Relaxed crystal structures

PdAl2 (Fm-3m), relaxed in revTPSS:
{"group": "Fm-3m", "cell": {"a": 5.892}, "sites": [["Pd", "4a", 0, 0, 0], ["Al", "8c", 0.25, 0.25, 0.25]]}

SrH2 (Fm-3m), relaxed in r2SCAN:
{"group": "Fm-3m", "cell": {"a": 5.862}, "sites": [["Sr", "4a", 0, 0, 0], ["H", "8c", 0.25, 0.25, 0.25]]}
